Relaxed structures from a DFT study of interstitial H in amorphous In-Ga oxide (In:Ga = 2:1)

They can include metastable forms and reference structures, such as a clean host or a free molecule. Learned potentials proposed many of the starting structures, and made any amorphous part.

A periodic cell (Ga24HIn48O108, charge +1), relaxed in HSE06:
181
Lattice="13.2524 0 0 0 13.2524 0 0 0 13.2524" pbc="T T T"
O 9.809 6.748 0.03
O 13.134 0.908 0.187
O 6.576 10.923 0.18
O 10.468 2.214 0.541
Ga 12.233 2.673 0.632
O 11.961 4.604 0.578
Ga 0.521 5.254 0.592
O 4.669 9.051 0.642
Ga 10.142 4.99 0.693
In 4.079 0.282 0.825
O 1.828 3.975 0.812
O 11.768 11.357 0.757
O 9.426 9.593 0.864
O 1.157 10.082 0.936
Ga 3.75 7.499 1.025
O 3.233 11.703 1.089
O 7.347 6.885 1.173
O 8.406 12.777 1.268
Ga 12.438 12.923 1.335
O 2.726 1.702 1.462
In 3.753 3.888 1.549
O 4.536 5.93 1.496
In 9.182 7.783 1.846
O 7.56 2.533 1.936
In 9.9 11.324 1.898
In 0.705 8.289 1.979
In 9.334 1.251 2.098
O 0.79 6.228 2.099
Ga 1.737 11.348 2.126
In 6.604 11.455 2.208
O 12.898 2.499 2.358
O 9.628 5.33 2.41
Ga 6.047 6.528 2.412
O 2.853 8.265 2.435
O 5.415 13.219 2.379
O 11.059 13.231 2.542
O 11.324 7.791 2.606
O 0.552 12.722 2.62
In 1.397 1.54 3.108
O 4.671 3.087 3.188
O 8.225 10.726 3.232
In 6.235 1.63 3.446
O 5.657 7.993 3.452
Ga 4.127 9.178 3.478
In 8.27 4.266 3.583
O 5.208 10.673 3.576
O 2.606 10.866 3.626
O 10.049 2.676 3.71
O 6.387 5.223 3.659
O 0.232 9.389 3.723
Ga 11.68 9.115 3.845
O 10.924 10.777 3.761
Ga 11.879 2.924 3.86
In 1.107 5.142 3.945
O 8.825 7.636 3.859
In 10.79 6.221 4.027
O 8.712 0.341 4.085
O 12.268 4.692 4.173
In 4.085 12.346 4.227
O 3.31 5.555 4.34
O 2.717 0.652 4.427
Ga 4.825 4.482 4.427
In 12.058 12.556 4.373
O 1.614 3.182 4.463
O 12.52 1.392 4.807
O 7.471 2.76 4.781
O 5.692 0.229 4.883
In 7.215 8.288 4.872
In 9.012 11.608 4.91
Ga 9.024 1.831 5.11
O 0.852 6.842 5.107
O 9.43 5.136 5.189
O 3.48 8.836 5.245
O 11.32 7.982 5.337
In 1.551 10.225 5.295
In 3.012 2.218 5.785
In 2.786 6.937 5.833
O 0.131 11.707 5.755
O 4.651 3.495 5.939
O 10.688 12.269 6.041
O 7.024 6.559 6.25
O 8.886 9.824 6.17
O 3.185 11.512 6.175
O 6.345 9.456 6.271
Ga 8.715 5.897 6.652
In 13.031 7.651 6.72
Ga 10.219 8.731 6.698
O 8.085 12.309 6.714
In 6.181 0.143 6.805
In 12.837 1.528 6.831
O 9.8 1.77 6.762
In 4.445 9.943 6.797
O 1.369 8.96 7.009
O 4.197 1.058 7.225
Ga 7.451 10.594 7.314
O 1.577 1.466 7.393
O 12.215 3.39 7.44
O 4.07 6.556 7.419
Ga 9.852 13.245 7.43
O 1.535 5.778 7.525
O 9.353 7.386 7.571
O 11.767 9.266 7.589
O 5.668 11.579 7.648
In 12.44 11.557 7.602
Ga 5.884 6.435 7.676
In 2.755 12.848 7.708
O 6.933 1.703 7.832
O 12.051 6.218 7.845
In 5.229 2.919 7.913
O 11.772 0.293 8.038
Ga 13.244 4.851 7.973
O 9.238 4.851 8.119
O 6.199 4.739 8.337
In 10.342 3.07 8.404
O 3.275 3.663 8.364
Ga 3.027 5.492 8.606
O 1.175 11.585 8.609
O 3.93 9.688 8.773
In 1.793 9.552 9.046
O 9.147 0.019 9.116
O 6.162 7.568 9.076
O 7.427 10.163 9.089
O 11.108 11.132 9.149
In 10.485 6.223 9.289
In 1.846 2.565 9.357
O 0.601 4.22 9.588
Ga 11.496 9.416 9.581
In 7.678 4.56 9.711
In 5.412 11.089 9.675
O 3.545 12.654 9.677
In 7.483 1.133 9.772
O 8.772 2.809 9.795
In 8.017 8.301 9.754
O 10.169 8.214 9.941
O 2.392 7.783 9.971
O 5.538 2.372 10.076
O 13.207 9.014 10.076
O 0.85 1.048 10.307
O 11.035 4.002 10.324
O 3.867 5.703 10.25
In 4.485 7.814 10.339
O 8.527 6.302 10.476
In 10.499 12.492 10.514
O 6.286 12.785 10.581
In 1.631 12.385 10.681
O 12.037 6.378 10.78
In 4.496 0.807 11.004
O 11.017 1.143 11.065
O 3.007 2.719 11.126
Ga 12.723 4.515 11.056
In 4.647 4.046 11.166
In 0.833 7.426 11.271
O 4.837 9.908 11.34
O 12.797 12.244 11.404
Ga 12.733 0.935 11.547
O 1.778 10.462 11.494
O 6.663 4.496 11.57
In 9.8 2.689 11.728
O 11.032 9.751 11.723
O 7.906 8.951 11.81
O 9.097 11.794 11.854
O 8.038 1.481 11.972
O 5.796 7.436 11.992
O 13.09 2.904 12.126
O 0.774 5.5 12.064
In 11.156 7.695 12.117
O 2.825 0.269 12.246
H 2.927 6.501 12.329
Ga 9.266 10.064 12.35
In 7.549 6.27 12.408
In 12.964 10.397 12.53
Ga 6.128 9.232 12.611
In 7.363 12.749 12.586
In 1.867 2.197 12.795
O 2.663 7.309 12.788
O 5.65 0.807 12.866
O 8.842 4.234 12.899
In 3.263 10.244 12.883
O 13.027 8.2 12.992
In 6.887 2.807 13.151
O 4.885 3.42 13.187

A periodic cell (Ga24HIn48O108, charge -1), relaxed in r2SCAN:
181
Lattice="13.2524 0 0 0 13.2524 0 0 0 13.2524" pbc="T T T"
O 13.132 0.865 0.194
O 6.583 10.935 0.183
Ga 10.253 4.956 0.453
O 10.496 2.164 0.615
Ga 12.27 2.675 0.705
Ga 0.512 5.239 0.712
O 11.672 11.423 0.661
In 4.038 0.214 0.805
O 1.899 4.036 0.799
O 4.778 9.032 0.763
O 9.446 9.586 0.808
O 12.063 4.553 1.014
Ga 3.73 7.516 1.045
O 0.971 10.173 0.961
O 3.195 11.611 0.975
O 7.353 7.062 1.169
O 8.398 12.681 1.275
Ga 12.424 12.914 1.346
O 4.621 5.969 1.362
O 2.718 1.662 1.472
In 3.754 3.987 1.669
In 9.305 7.723 1.776
In 0.81 8.281 1.824
O 7.576 2.426 1.93
In 9.94 11.237 1.929
In 9.346 1.159 2.06
Ga 1.741 11.355 2.099
O 9.69 5.385 2.247
O 0.898 6.244 2.18
In 6.652 11.446 2.213
O 12.922 2.343 2.414
Ga 6.075 6.583 2.39
O 5.355 13.157 2.397
O 11.42 7.77 2.537
O 2.946 8.217 2.593
O 0.541 12.701 2.646
O 11.052 13.172 2.587
In 1.465 1.474 3.147
O 4.803 2.98 3.109
In 8.345 4.192 3.333
O 8.234 10.601 3.272
In 6.291 1.515 3.432
Ga 4.235 9.274 3.404
O 6.485 5.176 3.503
O 5.685 7.971 3.542
O 10.045 2.615 3.626
O 2.683 10.938 3.58
O 0.379 9.294 3.698
O 5.32 10.71 3.657
O 11.014 10.706 3.74
O 8.957 7.637 3.842
Ga 11.823 9.058 3.802
Ga 11.881 2.857 3.862
O 8.61 0.274 4.013
In 1.032 5.074 3.994
O 3.553 5.409 3.991
In 10.797 6.196 3.969
O 12.233 4.635 4.177
O 1.796 3.209 4.285
In 4.117 12.399 4.292
Ga 5.036 4.326 4.368
In 12.128 12.562 4.383
O 2.731 0.69 4.593
O 7.454 2.795 4.718
In 7.354 8.396 4.821
O 5.822 0.149 4.931
O 12.509 1.398 4.894
In 9.043 11.565 4.901
Ga 8.964 1.799 4.982
O 9.421 5.016 5.059
O 3.558 8.944 5.197
In 1.62 10.203 5.246
O 1.15 6.673 5.273
In 3.188 6.94 5.286
O 11.499 7.92 5.288
O 0.209 11.68 5.708
O 4.648 3.49 5.921
In 2.833 2.368 5.96
O 10.733 12.172 5.987
O 6.994 6.547 6.101
O 8.934 9.774 6.147
O 3.245 11.514 6.178
O 6.404 9.43 6.311
Ga 8.651 5.797 6.477
O 9.8 1.623 6.555
Ga 10.33 8.671 6.573
In 13.248 7.564 6.82
In 4.497 9.951 6.813
O 8.174 12.287 6.783
In 6.263 0.204 6.879
In 12.811 1.723 6.946
O 0.43 3.561 6.85
O 1.364 9.106 7.038
O 4.057 6.553 7.168
O 4.285 1.09 7.295
O 9.383 7.295 7.325
Ga 7.486 10.58 7.346
Ga 9.934 13.15 7.374
O 1.608 1.294 7.493
O 11.956 6.034 7.52
Ga 5.868 6.473 7.541
O 11.811 9.219 7.565
In 12.536 11.521 7.555
O 5.72 11.608 7.665
In 2.819 12.834 7.718
O 7.055 1.831 7.862
In 5.196 2.952 7.912
O 11.83 0.25 7.951
O 9.085 4.789 8.031
Ga 0.034 4.88 8.019
O 1.342 6.188 8.124
O 3.127 3.734 8.181
O 6.146 4.78 8.234
In 9.812 2.756 8.296
H 11.536 3.032 8.328
Ga 3.029 5.595 8.451
O 1.193 11.599 8.643
O 3.97 9.686 8.781
In 10.425 6.293 8.957
O 6.176 7.572 8.97
O 11.001 11.192 9.005
O 9.289 0.414 9.054
In 1.788 9.572 9.086
O 7.438 10.2 9.131
In 1.703 2.638 9.283
Ga 11.467 9.484 9.51
O 0.117 3.988 9.647
In 7.553 4.707 9.696
In 5.387 11.109 9.708
O 3.579 12.608 9.713
O 10.121 8.245 9.751
In 7.966 8.325 9.818
In 7.446 1.237 9.864
O 8.698 3.001 10.011
O 5.496 2.423 10.062
O 3.939 5.756 10.051
O 13.164 9.003 10.064
O 2.493 7.975 10.197
O 0.826 1.083 10.333
In 4.556 7.834 10.33
O 11.924 6.277 10.448
O 8.534 6.349 10.467
In 10.582 12.597 10.454
O 6.304 12.826 10.563
In 1.596 12.432 10.684
In 4.466 0.849 10.987
O 11.02 1.289 11.05
O 2.929 2.825 11.023
In 4.542 4.144 11.191
Ga 12.586 4.596 11.232
O 12.67 12.297 11.322
O 4.841 9.895 11.386
O 6.549 4.559 11.54
In 0.987 7.552 11.474
O 1.676 10.527 11.496
Ga 12.723 1.023 11.586
O 10.972 9.768 11.567
In 11.104 7.627 11.823
O 7.904 9.036 11.813
O 9.108 11.873 11.759
In 9.699 2.659 11.923
O 10.861 4.363 11.903
O 7.969 1.476 12.035
O 5.861 7.442 11.958
O 2.806 0.348 12.222
O 13.172 2.937 12.244
O 0.587 5.642 12.178
Ga 9.285 10.142 12.312
In 7.585 6.213 12.481
In 12.864 10.419 12.466
In 7.341 12.731 12.579
Ga 6.148 9.219 12.672
In 1.923 2.269 12.802
O 5.615 0.803 12.869
O 12.84 8.248 12.92
In 3.157 10.015 12.865
O 9.816 6.749 13.148
O 2.371 7.94 13.143
In 6.783 2.858 13.205
O 4.753 3.404 13.19
O 8.527 4.252 13.179

A periodic cell (Ga24HIn48O108, charge -1), relaxed in HSE06:
181
Lattice="13.2524 0 0 0 13.2524 0 0 0 13.2524" pbc="T T T"
O 13.111 0.868 0.193
O 6.588 10.953 0.183
Ga 10.248 4.94 0.449
O 10.484 2.164 0.619
Ga 12.26 2.675 0.693
Ga 0.519 5.242 0.716
O 4.796 9.036 0.715
O 11.647 11.454 0.657
In 4.035 0.198 0.782
O 1.915 4.042 0.778
O 9.452 9.584 0.816
O 12.07 4.551 1.003
Ga 3.761 7.533 1.033
O 0.91 10.168 1.029
O 3.169 11.608 0.957
O 7.367 7.006 1.16
O 8.407 12.703 1.257
O 2.728 1.663 1.431
O 4.608 5.974 1.395
Ga 12.409 12.93 1.358
In 3.78 3.973 1.594
In 9.294 7.716 1.768
O 7.557 2.428 1.926
In 0.892 8.285 1.88
In 9.933 11.247 1.929
In 9.335 1.167 2.071
Ga 1.733 11.367 2.101
O 9.678 5.353 2.247
O 0.901 6.245 2.188
In 6.653 11.478 2.203
O 12.917 2.343 2.406
Ga 6.09 6.574 2.392
O 5.351 13.179 2.377
O 11.374 7.754 2.554
O 2.983 8.251 2.568
O 0.54 12.724 2.635
O 11.044 13.178 2.6
In 1.474 1.498 3.099
O 4.758 3.03 3.108
O 8.243 10.664 3.249
In 6.247 1.558 3.419
In 8.325 4.204 3.351
Ga 4.268 9.241 3.439
O 6.457 5.179 3.53
O 5.729 7.988 3.513
O 10.041 2.622 3.631
O 5.293 10.727 3.611
O 2.65 10.954 3.593
O 0.376 9.239 3.743
O 11.028 10.704 3.725
O 8.916 7.624 3.823
Ga 11.813 9.046 3.796
Ga 11.879 2.861 3.852
O 8.619 0.282 4.018
In 1.049 5.075 4.007
In 10.791 6.182 3.95
O 3.5 5.477 4.11
O 12.242 4.638 4.161
O 1.768 3.193 4.304
In 4.107 12.393 4.266
Ga 4.967 4.372 4.378
In 12.107 12.568 4.39
O 2.738 0.69 4.521
O 7.449 2.791 4.696
O 5.785 0.182 4.904
O 12.473 1.402 4.899
In 7.346 8.349 4.85
In 9.034 11.576 4.897
Ga 8.959 1.805 4.976
O 9.412 5.035 5.056
O 3.569 8.928 5.208
In 1.607 10.218 5.247
O 1.094 6.653 5.304
O 11.468 7.918 5.284
In 3.101 6.957 5.448
O 0.178 11.669 5.712
In 2.869 2.304 5.911
O 4.633 3.472 5.916
O 10.707 12.194 5.978
O 6.998 6.546 6.145
O 8.929 9.781 6.139
O 3.237 11.527 6.171
O 6.397 9.462 6.268
Ga 8.665 5.806 6.487
O 9.742 1.653 6.581
Ga 10.321 8.684 6.571
In 6.246 0.195 6.842
In 13.197 7.58 6.81
In 4.502 9.979 6.795
O 8.153 12.288 6.758
In 12.846 1.719 6.922
O 0.408 3.56 6.907
O 1.376 9.066 7.003
O 4.064 6.538 7.24
O 4.271 1.079 7.267
O 9.391 7.302 7.323
Ga 7.483 10.584 7.324
Ga 9.92 13.177 7.362
O 1.625 1.288 7.471
O 11.966 6.053 7.562
Ga 5.874 6.45 7.584
O 11.806 9.224 7.553
In 12.544 11.554 7.57
O 5.715 11.617 7.652
In 2.825 12.826 7.73
O 11.828 0.274 7.913
O 7.008 1.793 7.859
In 5.184 2.936 7.909
O 9.102 4.803 8.036
Ga 0.047 4.903 8.05
O 1.37 6.19 8.132
O 3.149 3.726 8.244
In 9.864 2.802 8.29
O 6.151 4.755 8.261
H 11.569 3.051 8.398
Ga 3.032 5.574 8.512
O 1.204 11.575 8.641
O 3.959 9.711 8.744
In 10.418 6.321 8.968
O 6.179 7.571 8.991
In 1.8 9.535 9.039
O 11.074 11.189 9.034
O 9.284 0.351 9.059
O 7.417 10.181 9.098
In 1.697 2.634 9.286
Ga 11.501 9.467 9.51
O 0.144 4.007 9.672
In 7.582 4.688 9.695
O 10.121 8.267 9.746
In 5.393 11.102 9.685
O 3.575 12.604 9.711
In 7.456 1.212 9.832
In 7.97 8.335 9.827
O 8.712 2.971 9.977
O 13.2 8.948 10.01
O 5.488 2.391 10.055
O 3.934 5.754 10.109
O 2.533 8.018 10.237
O 0.833 1.069 10.327
In 4.579 7.811 10.356
O 11.874 6.257 10.469
O 8.527 6.353 10.454
In 10.582 12.579 10.46
O 6.313 12.812 10.546
In 1.595 12.412 10.685
In 4.481 0.82 10.984
O 2.926 2.827 11.026
O 11.025 1.262 11.057
In 4.566 4.103 11.158
Ga 12.588 4.6 11.247
O 12.682 12.289 11.333
O 4.857 9.898 11.362
O 6.561 4.554 11.511
In 1.016 7.581 11.492
Ga 12.729 1.003 11.584
O 10.997 9.752 11.575
O 1.654 10.541 11.557
In 11.13 7.624 11.845
O 7.917 9.068 11.8
O 9.12 11.863 11.762
In 9.708 2.631 11.911
O 10.87 4.321 11.918
O 7.967 1.473 12.009
O 5.9 7.453 11.956
O 2.812 0.347 12.204
O 13.183 2.93 12.246
O 0.567 5.675 12.188
Ga 9.314 10.138 12.319
In 7.59 6.192 12.467
In 12.862 10.429 12.516
Ga 6.17 9.242 12.649
In 7.353 12.728 12.565
In 1.92 2.267 12.777
In 3.184 10.018 12.847
O 5.614 0.773 12.853
O 12.855 8.266 12.896
O 9.829 6.739 13.148
In 6.814 2.846 13.19
O 4.809 3.407 13.163
O 8.527 4.24 13.153
O 2.382 7.964 13.162

A periodic cell (Ga24HIn48O108, charge -1), relaxed in r2SCAN:
181
Lattice="13.2524 0 0 0 13.2524 0 0 0 13.2524" pbc="T T T"
O 6.639 10.947 0.125
O 13.089 0.856 0.218
Ga 10.251 4.918 0.441
O 10.469 2.279 0.595
Ga 12.268 2.658 0.725
Ga 0.574 5.226 0.746
O 11.772 11.26 0.706
In 4.107 0.251 0.8
Ga 3.813 7.548 0.835
O 4.867 9.087 0.793
O 1.151 10.163 0.836
O 12.088 4.572 0.909
O 9.374 9.562 0.856
O 3.299 11.638 0.985
O 1.855 3.939 1.052
O 7.356 6.979 1.167
O 4.61 5.991 1.347
O 8.422 12.69 1.307
Ga 12.449 12.818 1.308
O 2.701 1.577 1.502
In 3.814 4.026 1.677
In 9.27 7.678 1.782
O 7.601 2.454 1.911
In 0.749 8.338 1.856
In 9.94 11.233 1.902
Ga 1.789 11.383 2.034
In 9.381 1.193 2.077
O 9.718 5.364 2.235
O 0.892 6.292 2.168
In 6.654 11.418 2.16
O 2.905 8.263 2.338
O 12.904 2.392 2.442
Ga 6.056 6.586 2.389
O 5.422 13.165 2.38
O 11.403 7.798 2.516
O 11.062 13.149 2.522
O 0.553 12.675 2.623
O 4.779 2.957 3.147
In 1.419 1.495 3.153
In 8.354 4.189 3.318
Ga 4.171 9.268 3.291
O 8.162 10.569 3.349
In 6.34 1.516 3.428
O 6.477 5.176 3.499
O 5.625 7.974 3.506
O 2.675 10.912 3.536
O 0.317 9.411 3.65
O 5.293 10.687 3.569
O 10.082 2.628 3.683
O 8.902 7.648 3.84
Ga 11.771 9.089 3.79
O 10.941 10.731 3.763
Ga 11.908 2.908 3.925
In 1.116 5.105 3.926
O 3.525 5.375 4.003
In 10.8 6.208 3.963
O 8.653 0.332 4.058
O 12.29 4.691 4.203
In 4.131 12.375 4.222
Ga 5.061 4.324 4.378
In 12.093 12.548 4.36
O 2.73 0.662 4.513
O 1.603 3.182 4.497
O 7.47 2.804 4.71
In 7.312 8.594 4.693
O 5.764 0.187 4.919
O 12.516 1.366 4.867
In 9.034 11.601 4.923
O 9.39 5.06 5.01
Ga 8.996 1.848 5.075
O 1.19 6.787 5.117
O 3.54 8.951 5.123
In 1.605 10.266 5.226
In 3.236 6.938 5.317
O 11.516 7.938 5.258
O 0.153 11.707 5.739
In 2.954 2.29 5.861
O 4.67 3.525 5.941
O 10.701 12.29 6.013
O 6.833 6.701 6.149
O 3.226 11.554 6.137
O 6.388 9.576 6.221
O 8.961 9.778 6.202
Ga 8.459 5.852 6.357
Ga 10.317 8.62 6.591
O 9.786 1.754 6.714
In 0.081 7.601 6.707
O 8.127 12.321 6.738
In 4.465 9.972 6.792
In 6.192 0.185 6.865
In 12.742 1.501 6.922
O 1.375 9.163 7.015
O 4.18 1.104 7.248
O 12.106 3.435 7.236
O 3.944 6.603 7.246
O 9.59 7.064 7.203
H 10.969 6.403 7.286
Ga 7.492 10.612 7.348
O 1.515 1.465 7.419
Ga 9.86 13.244 7.448
O 11.942 6.273 7.572
Ga 5.769 6.509 7.639
O 11.824 9.18 7.565
In 12.423 11.445 7.576
O 8.381 4.569 7.653
O 5.71 11.612 7.683
In 2.72 12.869 7.682
O 1.206 5.906 7.809
O 6.922 1.794 7.855
In 5.127 2.964 7.944
O 11.738 0.18 8.098
In 10.054 3.41 8.058
Ga 13.005 4.817 8.062
O 3.044 3.754 8.191
O 5.781 4.864 8.492
Ga 2.901 5.631 8.515
O 1.137 11.667 8.601
O 3.903 9.801 8.759
O 9.14 0.029 9.135
O 6.047 7.634 9.062
In 1.774 9.655 9.094
O 7.459 10.146 9.11
O 11.029 11.032 9.113
In 1.726 2.651 9.356
Ga 11.459 9.299 9.527
In 7.473 4.55 9.606
In 10.423 5.897 9.619
O 0.139 4.012 9.674
In 5.406 11.082 9.697
O 3.554 12.691 9.653
In 7.536 1.21 9.777
O 8.845 2.952 9.825
O 2.363 7.788 9.79
O 10.138 8.037 9.795
In 7.957 8.257 9.797
O 5.479 2.424 10.064
O 3.693 5.721 10.205
O 13.176 9.112 10.201
O 0.796 1.081 10.3
O 8.382 6.242 10.46
In 4.397 7.769 10.473
In 10.598 12.518 10.46
O 6.309 12.811 10.559
O 12.279 6.43 10.696
In 1.637 12.469 10.665
In 4.519 0.822 10.977
O 11.028 1.218 11.073
O 2.909 2.818 11.089
In 4.532 4.127 11.184
Ga 12.742 4.587 11.336
In 1.054 7.419 11.346
O 4.875 9.862 11.356
O 1.815 10.534 11.368
O 12.737 12.273 11.361
O 6.551 4.458 11.538
Ga 12.734 0.993 11.596
O 10.9 4.454 11.75
O 10.988 9.656 11.667
In 9.745 2.693 11.799
O 7.903 8.959 11.803
O 9.185 11.812 11.853
O 8.022 1.487 11.953
O 5.798 7.39 12.04
In 11.279 7.637 12.087
O 2.849 0.342 12.223
O 0.892 5.508 12.226
O 13.202 2.907 12.269
Ga 9.278 10.059 12.333
In 12.971 10.368 12.363
In 7.523 6.157 12.462
In 7.409 12.74 12.538
O 2.806 7.931 12.597
Ga 6.175 9.209 12.65
In 3.225 10.081 12.84
O 5.688 0.823 12.866
In 1.96 2.264 12.874
O 13.093 8.186 13.015
O 8.57 4.244 13.097
In 6.806 2.827 13.151
O 4.741 3.374 13.207
O 9.835 6.722 13.16

A periodic cell (Ga24HIn48O108, charge -1), relaxed in HSE06:
181
Lattice="13.2524 0 0 0 13.2524 0 0 0 13.2524" pbc="T T T"
O 6.659 10.965 0.122
O 13.061 0.86 0.22
Ga 10.229 4.886 0.46
O 10.455 2.301 0.605
Ga 12.257 2.664 0.725
O 11.765 11.28 0.69
In 4.117 0.271 0.777
Ga 0.573 5.23 0.772
Ga 3.866 7.561 0.823
O 4.882 9.114 0.77
O 9.42 9.543 0.837
O 12.089 4.576 0.925
O 1.163 10.183 0.858
O 1.878 3.963 1.039
O 3.297 11.67 0.951
O 7.35 6.939 1.169
O 8.455 12.733 1.245
Ga 12.443 12.823 1.321
O 4.611 5.992 1.368
O 2.702 1.587 1.466
In 3.836 4.021 1.627
In 9.23 7.683 1.797
O 7.589 2.455 1.91
In 0.858 8.351 1.869
In 9.932 11.239 1.891
Ga 1.811 11.418 2.026
In 9.376 1.197 2.085
In 6.658 11.458 2.143
O 9.692 5.328 2.245
O 0.886 6.303 2.191
O 2.964 8.27 2.336
O 12.908 2.392 2.438
Ga 6.062 6.57 2.406
O 5.423 13.193 2.363
O 11.323 7.769 2.535
O 11.062 13.15 2.529
O 0.567 12.695 2.604
In 1.432 1.514 3.118
O 4.765 2.991 3.132
O 8.237 10.696 3.244
In 8.329 4.179 3.324
Ga 4.208 9.261 3.315
In 6.321 1.541 3.423
O 6.459 5.178 3.541
O 5.644 7.967 3.514
O 5.288 10.714 3.535
O 2.668 10.924 3.535
O 10.084 2.623 3.682
O 0.331 9.351 3.654
O 10.978 10.723 3.736
O 8.84 7.635 3.842
Ga 11.775 9.071 3.766
Ga 11.906 2.902 3.915
In 1.11 5.108 3.947
In 10.784 6.191 3.954
O 8.655 0.343 4.056
O 3.504 5.416 4.069
O 12.286 4.684 4.196
In 4.126 12.382 4.207
Ga 5.01 4.339 4.387
In 12.066 12.549 4.367
O 2.736 0.674 4.466
O 1.611 3.182 4.481
O 7.471 2.794 4.702
In 7.265 8.404 4.831
O 5.739 0.211 4.903
O 12.496 1.367 4.875
In 9.016 11.595 4.907
O 9.377 5.051 4.99
Ga 9.002 1.851 5.071
O 3.546 8.95 5.129
O 1.17 6.762 5.16
O 11.508 7.942 5.245
In 1.594 10.28 5.213
In 3.192 6.956 5.381
O 0.124 11.685 5.728
In 2.945 2.26 5.843
O 4.647 3.494 5.937
O 10.669 12.286 5.987
O 3.208 11.573 6.124
O 6.85 6.672 6.205
O 6.364 9.571 6.213
O 8.941 9.764 6.195
Ga 8.485 5.808 6.372
Ga 10.317 8.624 6.584
O 9.774 1.775 6.723
In 0.05 7.627 6.696
O 8.106 12.312 6.712
In 6.184 0.179 6.837
In 4.452 10.008 6.774
In 12.758 1.517 6.913
O 1.376 9.157 6.995
O 9.618 7.04 7.142
O 4.168 1.09 7.228
O 12.125 3.434 7.281
H 10.982 6.415 7.289
O 3.949 6.575 7.267
Ga 7.482 10.61 7.323
Ga 9.874 0.007 7.419
O 1.518 1.464 7.419
O 11.821 9.198 7.549
O 11.956 6.289 7.567
In 12.441 11.437 7.583
O 8.386 4.536 7.655
Ga 5.759 6.476 7.683
O 5.699 11.619 7.661
In 2.724 12.868 7.692
O 6.881 1.759 7.875
In 5.104 2.941 7.945
O 1.211 5.916 7.853
O 11.754 0.171 8.043
In 10.08 3.434 8.088
Ga 12.999 4.843 8.094
O 3.038 3.737 8.223
O 5.807 4.821 8.491
Ga 2.901 5.604 8.53
O 1.152 11.657 8.599
O 3.891 9.828 8.725
O 9.162 0.013 9.108
O 6.05 7.611 9.088
In 1.783 9.642 9.076
O 7.415 10.132 9.078
O 11.098 11.03 9.145
In 1.702 2.67 9.385
Ga 11.467 9.277 9.545
In 7.503 4.55 9.608
In 10.414 5.945 9.643
O 0.126 4.04 9.705
O 10.082 8.076 9.667
In 5.418 11.062 9.67
O 3.552 12.68 9.651
In 7.563 1.186 9.754
O 8.85 2.935 9.819
In 7.95 8.269 9.8
O 2.398 7.825 9.852
O 5.415 2.399 10.059
O 3.726 5.719 10.197
O 13.202 9.078 10.169
O 0.8 1.082 10.312
In 10.605 12.515 10.447
O 8.371 6.256 10.478
In 4.415 7.746 10.499
O 6.333 12.79 10.534
In 1.643 12.471 10.662
O 12.213 6.464 10.764
In 4.562 0.766 10.967
O 11.029 1.201 11.077
O 2.833 2.93 11.116
In 4.536 4.099 11.159
O 4.875 9.864 11.339
Ga 12.719 4.6 11.366
In 1.056 7.449 11.363
O 1.8 10.555 11.398
O 12.752 12.272 11.365
O 6.547 4.449 11.505
Ga 12.734 0.983 11.605
O 11.012 9.581 11.661
In 9.749 2.678 11.793
O 10.893 4.425 11.799
O 7.897 8.983 11.788
O 9.204 11.779 11.817
O 8.024 1.48 11.922
O 5.794 7.398 12.068
O 2.875 0.387 12.19
In 11.33 7.618 12.248
O 13.199 2.911 12.284
O 0.842 5.556 12.252
Ga 9.306 10.036 12.32
In 12.979 10.388 12.385
In 7.5 6.132 12.462
In 7.445 12.732 12.521
O 2.797 7.947 12.639
Ga 6.181 9.238 12.635
O 5.708 0.798 12.848
In 3.229 10.087 12.836
In 1.952 2.284 12.861
In 6.825 2.809 13.137
O 8.544 4.232 13.086
O 13.137 8.224 13.053
O 4.785 3.371 13.191
O 9.829 6.702 13.197
